Relaxed structures: amorphous Hf39Y33Al28 oxide

A learned potential made each cell by melting and quenching, and DFT then relaxed it at 0 K.

A cell of the glass, with its volume free (Al10Hf14O61Y12), relaxed in r2SCAN+rVV10:
97
Lattice="10.7016 0 0 0 10.7016 0 0 0 10.7016" pbc="T T T"
O 2.64 1.725 0.053
O 7.488 5.292 0.058
Y 8.592 3.286 0.292
O 4.71 3.744 0.265
O 3.45 8.456 0.253
O 2.052 4.616 0.384
O 9.134 9.464 0.414
O 1.057 10.07 0.394
O 7.038 7.845 0.626
Al 3.109 3.275 0.844
Hf 0.369 5.615 0.949
Al 5.744 0.771 1.015
O 6.771 2.151 1.058
Y 3.734 6.394 1.246
O 9.431 6.905 1.44
Hf 10.691 8.607 1.521
Al 7.714 9.101 1.686
Hf 2.368 0.255 1.813
O 10.211 4.045 1.755
O 4.33 1.268 1.977
Hf 7.505 6.094 2.004
O 6.496 10.29 2.022
O 1.535 7.052 2.105
Hf 5.646 3.438 2.245
O 5.58 5.506 2.212
O 7.633 4.041 2.392
O 3.443 3.685 2.539
O 1.289 1.466 2.916
O 9.117 9.298 2.873
O 0.987 9.627 2.996
O 3.393 9.865 3.113
O 4.046 7.322 3.234
O 7.052 7.798 3.212
Y 9.332 3.803 3.767
O 8.76 5.94 3.784
Y 5.172 0.238 3.888
Hf 2.344 8.164 3.907
O 5.75 2.548 4.019
Al 5.536 7.436 4.157
Hf 10.66 0.29 4.28
Y 2.438 2.863 4.318
Hf 8.928 7.849 4.324
O 0.268 7.441 4.407
O 0.731 4.223 4.451
O 9.356 1.741 4.742
O 5.289 8.986 5.031
Al 0.771 5.838 5.058
O 5.795 6.071 5.282
O 2.396 6.424 5.278
O 9.836 9.571 5.469
O 1.207 1.072 5.572
O 4.071 0.72 5.666
Y 6.046 3.668 5.837
O 8.324 3.977 5.849
O 2.33 9.072 5.755
O 7.82 7.904 5.95
O 3.711 3.623 5.961
Al 8.999 2.254 6.525
O 10.482 6.031 6.518
Hf 4.167 9.691 6.625
O 7.277 1.755 6.767
Y 0.488 8.202 6.833
Al 9.281 4.886 7.086
Hf 6.57 6.792 7.098
Y 3.406 6.01 7.167
Y 8.077 9.759 7.172
Al 0.891 0.761 7.258
O 9.81 0.833 7.425
Al 3.272 2.974 7.505
O 10.087 3.379 7.516
O 4.763 7.757 7.481
O 5.897 10.288 7.594
O 5.51 5.001 7.666
O 8.102 5.769 8.012
O 2.09 1.756 8.086
O 2.028 7.417 8.178
O 2.555 4.343 8.292
O 4.551 2.197 8.412
O 9.61 8.743 8.357
O 0.938 10.099 8.384
Hf 6.461 1.341 8.586
O 7.127 8.093 8.55
O 3.439 10.017 8.658
O 7.954 0.208 9.23
O 7.169 3.118 9.224
Y 0.793 3.446 9.248
Al 3.538 0.986 9.332
Hf 5.896 4.704 9.65
Y 5.359 8.64 9.645
Hf 1.992 8.732 9.636
Hf 9.907 10.645 9.6
Y 8.763 7.171 9.762
O 10.141 5.03 9.957
O 4.907 6.409 10.012
O 5.167 0.383 10.134
O 10.166 1.837 10.188
O 0.496 7.556 10.474

A cell of the glass, with its volume free (Al10Hf14O61Y12), relaxed in r2SCAN+rVV10:
97
Lattice="10.7958 0 0 0 10.7958 0 0 0 10.7958" pbc="T T T"
O 3.795 9.361 0.038
Hf 7.487 6.608 0.051
O 7.124 1.362 0.231
Hf 6.936 3.427 0.202
O 1.343 10.419 0.269
Al 5.017 10.647 0.337
O 8.972 3.235 0.395
Y 1.518 5.391 0.409
O 5.283 4.835 0.531
Hf 2.19 8.824 1.167
O 10.357 5.944 1.316
Y 1.589 1.496 1.441
Al 4.56 6.478 1.382
O 6.164 7.384 1.361
O 0.594 3.535 1.453
O 7.738 5.194 1.647
O 8.489 10.37 1.92
O 3.141 5.369 2.015
O 5.538 10.725 1.999
O 6.302 2.881 2.076
Hf 9.596 4.177 2.078
Hf 7.247 1.031 2.382
Hf 4.585 3.807 2.432
O 3.73 7.818 2.418
O 3.162 2.462 2.502
O 2.62 10.171 2.623
O 0.732 8.115 2.69
Al 10.257 6.894 2.803
Al 6.839 6.738 2.91
O 8.559 7.315 2.984
O 8.937 2.439 3.131
O 5.316 5.729 3.066
O 0.901 1.208 3.543
Y 4.674 9.679 3.689
O 10.335 5.33 3.799
Hf 3.414 6.453 3.971
O 6.326 7.992 4.138
Y 8.317 9.193 4.092
O 6.904 0.218 4.2
Y 1.238 9.673 4.28
O 4.666 3.352 4.385
Hf 10.03 1.703 4.621
Y 2.623 2.274 4.645
O 2.361 4.849 4.59
O 10.001 10.5 4.9
Al 0.676 4.76 4.973
O 2.594 7.978 5.075
O 2.942 0.185 5.288
O 10.203 7.949 5.443
O 0.548 3.071 5.472
O 4.632 6.218 5.515
O 5.119 9.674 5.9
O 8.63 1.848 6.041
Hf 4.824 4.265 6.134
Y 6.762 0.514 6.422
O 7.763 9.159 6.352
O 6.454 3.197 6.545
O 0.567 5.593 6.518
Y 6.024 7.729 6.477
Al 9.912 6.634 6.595
O 8.376 5.834 6.711
O 3.432 3.064 6.881
Y 9.815 9.579 7.053
Hf 3.584 10.32 7.104
Y 2.053 7.417 7.192
O 10.762 0.883 7.457
O 1.618 9.536 7.532
O 5.778 5.474 7.603
Al 9.224 1.631 7.654
O 5.083 0.749 7.786
Hf 7.527 4.385 7.763
Y 1.649 3.988 7.88
O 3.073 5.676 7.962
O 4.129 8.469 8.033
O 10.448 7.494 8.057
O 8.18 0.367 8.232
O 2.657 0.982 8.354
O 9.137 3.162 8.447
Hf 4.209 2.122 9.008
Hf 0.995 0.196 9.122
O 5.836 3.4 9.206
Hf 4.604 5.339 9.326
O 10.185 9.734 9.336
O 0.378 4.647 9.503
O 6.018 7.053 9.495
O 3.137 3.8 9.652
O 7.736 4.994 9.71
Al 4.808 8.363 9.734
Al 10.419 8.016 9.752
Al 10.164 3.296 9.932
O 0.412 1.894 10.008
O 6.081 9.682 10.057
Y 8.152 10.287 10.362
O 8.823 7.965 10.483
O 3.756 6.792 10.559
O 1.103 7.62 10.59
O 4.153 1.326 10.766

A cell of the glass, with its volume free (Al10Hf14O61Y12), relaxed in r2SCAN+rVV10:
97
Lattice="10.6423 0 0 0 10.6423 0 0 0 10.6423" pbc="T T T"
O 1.789 0.411 0.113
O 6.141 5.505 0.062
O 6.645 0.412 0.754
Y 2.223 2.715 0.839
O 9.076 3.745 0.805
O 3.156 7.466 0.787
O 9.419 7.188 0.965
Al 6.907 9.244 1.118
Al 4.848 0.404 1.173
Hf 7.955 2.044 1.22
O 1.475 5.374 1.166
O 6.31 3.103 1.334
O 3.951 4.264 1.601
O 0.039 9.441 1.692
Y 2.463 9.475 1.849
O 10.072 1.229 1.875
Y 10.04 5.377 1.889
Hf 6.072 5.06 2.056
O 3.5 0.963 2.187
O 5.257 9.496 2.152
Hf 3.002 6.082 2.447
Al 9.426 8.262 2.51
O 7.692 8.596 2.505
O 4.972 6.62 2.637
O 7.797 5.546 2.903
O 1.367 2.796 3.031
O 8.313 2.322 3.171
Al 10.48 10.595 3.154
Al 10.184 2.506 3.266
Y 3.92 2.769 3.347
O 2.206 7.705 3.34
O 10.094 6.889 3.543
O 1.531 10.317 3.674
O 9.977 4.197 3.844
O 5.584 4.138 3.912
Y 5.874 8.266 3.9
O 9.698 9.31 4.016
O 2.932 4.93 4.128
O 5.573 1.367 4.172
O 10.325 1.242 4.554
Hf 6.95 2.738 4.56
Hf 8.664 5.853 4.736
Y 0.736 8.237 4.925
Y 1.165 4.206 5.122
Hf 1.81 0.813 5.303
O 3.254 2.194 5.286
O 7.775 7.549 5.336
O 4.675 7.112 5.554
O 7.58 4.451 5.669
O 5.998 9.694 5.695
O 3.355 10.258 5.811
Y 4.537 5.004 5.905
Hf 4.887 0.918 6.078
O 7.809 1.726 6.076
O 10.185 5.667 6.098
O 0.606 10.121 6.314
O 5.566 2.871 6.371
O 0.85 2.37 6.509
Al 7.374 8.844 6.485
Hf 9.672 0.98 6.686
O 2.498 4.758 6.863
Y 4.373 8.527 7.155
O 8.39 10.068 7.244
O 0.661 7.692 7.261
Hf 7.269 3.418 7.466
Al 10.221 6.366 7.721
O 9.229 2.647 7.797
O 6.508 8.05 7.799
O 3.21 1.891 7.935
O 5.789 4.975 7.967
Al 0.795 9.326 8.023
O 5.107 0.007 8.056
Hf 1.912 3.33 8.11
O 2.543 9.435 8.287
O 10.592 0.254 8.514
O 8.893 7.14 8.707
O 8.157 4.776 8.803
O 0.327 5.129 8.808
Y 7.165 0.154 9.047
O 6.616 2.294 8.995
Hf 6.808 6.425 9.007
O 4.164 7.17 9.02
Hf 3.332 0.36 9.212
Hf 9.637 3.545 9.516
O 2.992 4.22 9.627
O 0.351 8.713 9.728
O 0.808 2.697 9.784
Y 2.19 6.264 9.767
Y 5.12 3.634 9.967
O 8.917 1.508 10.145
Al 9.417 8.057 10.116
Al 4.557 8.051 10.503
O 6.318 8.117 10.509
O 8.525 9.546 10.507
Hf 10.433 0.103 10.553
O 4.216 1.712 10.574
O 4.177 9.784 10.623

A cell of the glass, with its volume free (Al10Hf14O61Y12), relaxed in r2SCAN+rVV10:
97
Lattice="10.6033 0 0 0 10.6033 0 0 0 10.6033" pbc="T T T"
O 0.254 4.815 0.024
O 8.772 6.164 0.179
O 4.092 9.542 0.215
O 6.435 10.266 0.176
O 6.525 7.263 0.477
Y 8.279 0.807 0.783
O 6.801 2.315 0.773
Al 5.23 6.027 0.835
O 9.427 8.765 0.83
Hf 1.297 1.809 1.007
O 1.718 8.273 0.997
O 2.903 3.207 1.246
Al 8.19 7.514 1.316
Hf 5.558 9.18 1.571
O 5.564 4.67 1.842
O 2.059 5.559 1.804
O 10.217 0.945 1.879
Y 4.935 2.489 1.876
Al 2.656 7.192 1.939
O 4.415 7.313 1.943
O 2.212 0.388 2.07
Y 10.258 5.265 2.106
Y 0.398 9.596 2.293
O 7.403 8.871 2.417
O 0.74 3.172 2.612
O 8.795 3.776 2.675
O 5.191 0.204 2.806
O 8.622 6.588 2.806
O 8.177 0.992 3.312
Y 7.013 4.765 3.45
Hf 9.773 2.22 3.548
Hf 2.398 4.085 3.523
O 2.408 7.742 3.579
O 3.513 2.403 3.65
O 6.102 2.726 3.801
O 6.324 6.909 3.934
Y 3.034 0.316 4.148
O 4.047 5.101 4.109
O 10.132 8.469 4.118
O 0.794 5.518 4.25
O 0.538 0.704 4.305
Hf 6.545 0.744 4.317
Hf 8.018 8.079 4.256
Hf 4.434 7.084 4.461
O 4.392 9.087 4.77
Hf 1.088 7.429 5.041
O 7.276 9.683 5.22
O 9.598 3.332 5.274
Y 4.689 3.251 5.495
O 2.296 3.539 5.535
O 1.792 9.263 5.827
O 6.839 4.427 5.946
O 4.035 1.057 6.044
O 7.939 7.057 6.021
O 6.785 1.631 6.14
Hf 0.185 10.497 6.079
O 5.101 6.611 6.284
O 2.539 6.688 6.323
Y 0.639 4.488 6.381
Hf 8.183 2.975 6.717
O 9.263 1.132 6.793
O 9.56 9.04 6.821
Al 6.766 5.986 6.851
O 0.088 6.689 6.859
Y 4.001 9.42 6.909
O 1.291 1.008 7.264
Al 9.095 7.327 7.352
Y 7.712 10.236 7.432
O 4.26 4.022 7.594
Y 3.163 2.024 7.998
O 9.969 3.608 7.961
Hf 4.035 5.962 7.997
Al 1.483 7.118 7.964
O 8.345 5.662 8.053
O 5.731 9.873 8.135
O 5.97 6.475 8.433
O 1.943 5.462 8.518
O 3.046 7.924 8.483
O 7.709 2.631 8.662
O 3.348 10.6 8.728
Y 10.41 1.543 8.776
O 8.312 8.001 8.852
O 0.567 8.282 9.03
O 8.996 10.532 9.352
O 4.971 1.87 9.541
Al 7.36 6.468 9.542
Al 5.049 0.009 9.604
O 1.784 2.709 9.649
Hf 9.046 4.285 9.702
Al 9.614 8.907 9.68
Al 6.392 2.947 9.791
Hf 2.271 9.309 9.918
O 6.917 4.643 10.009
O 3.995 5.686 10.192
O 0.967 0.178 10.303
Hf 2.197 4.601 10.439
O 9.657 2.537 10.581

A cell of the glass, with its volume free (Al10Hf15O63Y12), relaxed in r2SCAN+rVV10:
100
Lattice="10.762 0 0 0 10.762 0 0 0 10.762" pbc="T T T"
O 3.67 7.285 0.073
Hf 4.391 0.407 0.293
O 10.431 0.646 0.367
Hf 7.173 4.172 0.434
O 8.262 9.889 0.411
O 7.792 2.063 0.512
Hf 3.308 3.641 0.453
Y 10.341 9.166 0.532
O 1.3 3.062 0.699
O 9.439 4.368 0.961
O 0.813 7.204 0.957
O 7.089 6.061 1.135
O 6.03 0.222 1.472
Y 1.471 1.052 1.515
O 3.066 10.187 1.483
O 6.157 8.205 1.611
O 3.728 1.994 1.672
O 8.905 7.754 1.651
Y 4.829 6.343 1.76
Al 6.961 1.639 2.106
O 6.375 3.353 2.072
O 3.473 4.643 2.186
Hf 10.245 6.411 2.343
Al 6.088 9.629 2.643
O 0.727 9.897 2.587
Al 7.442 7.254 2.742
Hf 9.908 3.207 2.884
O 8.495 1.687 3.042
O 0.432 4.776 3.053
Hf 2.59 9.074 3.108
O 0.528 1.901 3.289
O 3.227 7.186 3.3
O 8.597 5.948 3.447
Y 4.694 3.288 3.526
O 4.571 9.48 3.523
O 7.41 8.953 3.623
O 6.094 6.436 3.737
O 6.11 1.192 3.764
O 0.364 7.436 3.84
Y 1.942 5.684 4.348
Y 0.22 0.101 4.549
O 9.167 3.522 4.696
O 2.341 10.016 4.887
Hf 7.668 1.851 4.993
O 3.619 2.182 5.032
O 6.522 3.558 4.959
O 3.875 4.878 4.981
Y 4.555 0.241 5.125
Hf 7.448 5.331 5.12
O 8.736 10.674 5.291
Y 4.641 7.233 5.401
Al 10.334 7.682 5.403
Al 7.668 9.117 5.406
O 8.567 7.563 5.579
O 5.897 9.095 5.834
O 2.42 7.236 6.16
O 10.726 9.201 6.244
O 1.514 4.302 6.271
O 0.124 1.375 6.403
O 6.07 6.076 6.417
O 10.745 6.315 6.377
O 6.41 0.854 6.515
Hf 3.402 3.57 6.483
Y 10.093 3.789 6.766
O 8.519 2.132 6.877
O 8.332 4.997 6.883
O 4.013 10.729 7.248
Hf 9.454 10.736 7.32
Y 2.197 9.278 7.383
O 7.918 9.304 7.389
Hf 1.646 6.01 7.627
O 2.539 2.075 7.683
O 5.052 2.921 7.7
O 3.487 5.171 7.835
Hf 5.879 9.743 7.809
Y 8.88 6.903 7.898
O 4.418 8.19 7.874
Al 0.954 1.502 7.983
Hf 6.986 2.049 8.19
Al 4.082 1.44 8.339
Y 5.662 5.218 8.392
O 0.537 10.605 8.396
O 10.603 5.375 8.677
O 0.008 2.731 8.802
O 8.451 0.746 8.932
O 1.755 7.613 8.917
O 5.653 0.741 9.111
O 7.256 3.757 9.211
O 7.112 6.627 9.195
Al 4.21 8.431 9.626
O 9.336 8.003 9.722
O 3.391 9.98 9.696
O 5.905 8.979 9.798
O 3.605 1.964 9.992
Hf 0.119 4.094 10.221
O 1.976 5.094 10.195
Al 2.001 6.836 10.499
Al 8.73 0.719 10.665
O 5.101 4.6 10.685
Hf 7.503 7.972 10.686

A cell of the glass, with its volume free (Al10Hf14O61Y12), relaxed in r2SCAN+rVV10:
97
Lattice="10.7663 0 0 0 10.7663 0 0 0 10.7663" pbc="T T T"
O 7.094 4.897 0.195
O 0.174 5.14 0.337
O 8.672 0.348 0.389
Y 0.264 7.359 0.638
Hf 4.29 1.26 1.039
O 5.324 6.748 1.034
O 3.534 4.918 1.14
O 5.984 0.158 1.302
Y 8.989 4.403 1.294
O 2.307 8.196 1.41
Y 1.643 4.031 1.565
Y 5.555 4.31 1.638
O 9.12 6.581 1.611
O 0.621 10.682 1.699
Al 7.693 0.266 1.756
O 2.514 2.055 1.869
Hf 3.595 6.787 1.99
O 7.616 9.438 2.521
O 3.623 10.713 2.706
O 4.971 2.431 2.804
O 10.543 3.445 2.793
O 1.808 5.936 2.841
Hf 1.779 9.54 2.836
O 8.188 1.344 2.995
Hf 8.622 7.839 3.023
O 10.656 8.338 2.96
Y 10.406 1.34 3.127
O 7.444 4.123 3.057
O 4.28 8.188 3.441
Y 5.519 9.894 3.399
O 4.304 5.738 3.768
O 6.873 6.883 3.78
Hf 3.256 1.798 3.86
O 1.591 0.488 4.142
O 2.331 3.607 4.268
Al 2.648 5.349 4.275
Y 6.921 2.304 4.461
O 9.653 5.992 4.509
Al 5.231 7.163 4.555
Hf 7.719 5.288 4.751
O 1.67 8.815 4.777
O 5.225 0.882 4.87
O 8.963 8.601 4.944
O 10.372 1.881 5.214
Y 0.098 3.977 5.212
Hf 0.043 7.605 5.172
O 5.989 4.15 5.395
O 6.116 8.825 5.426
O 1.624 6.046 5.596
O 7.962 0.415 5.85
O 8.574 3.703 5.79
Al 7.759 9.42 5.927
O 3.008 1.446 5.958
Hf 1.823 10.414 6.109
O 4.577 6.81 6.214
Al 4.578 0.741 6.497
Al 9.536 1 6.467
O 7.235 6.201 6.487
O 10.621 10.344 6.568
O 4.007 9.875 6.84
O 10.182 7.58 7.044
Hf 5.573 5.06 7.131
O 0.869 3.688 7.302
O 1.802 8.632 7.342
Al 8.389 3.569 7.549
Hf 2.497 6.484 7.526
Hf 5.467 8.263 7.487
O 3.636 4.721 7.602
O 7.517 8.922 7.645
O 4.821 1.768 7.871
O 9.225 2.07 7.854
Y 2.673 2.656 7.938
O 1.984 0.414 8.122
O 6.709 3.654 8.128
O 9.226 4.832 8.403
Y 8.457 6.882 8.355
Hf 0.065 9.121 8.4
O 3.735 7.653 8.577
O 6.031 6.452 8.664
O 1.279 5.972 8.909
Hf 3.179 9.629 8.921
Al 5.975 2.325 9.088
O 5.27 9.565 9.061
O 10.081 0.069 9.165
Hf 0.227 4.223 9.223
O 7.246 1.195 9.256
Al 8.973 1.415 9.637
O 9.898 7.932 9.661
O 1.666 2.891 9.893
O 1.424 9.206 9.911
Y 7.27 9.79 9.854
O 7.483 7.752 10.27
O 9.747 2.816 10.429
O 3.286 0.256 10.45
Y 1.069 0.714 10.476
Al 6.388 6.457 10.468
O 5.168 2.66 10.634
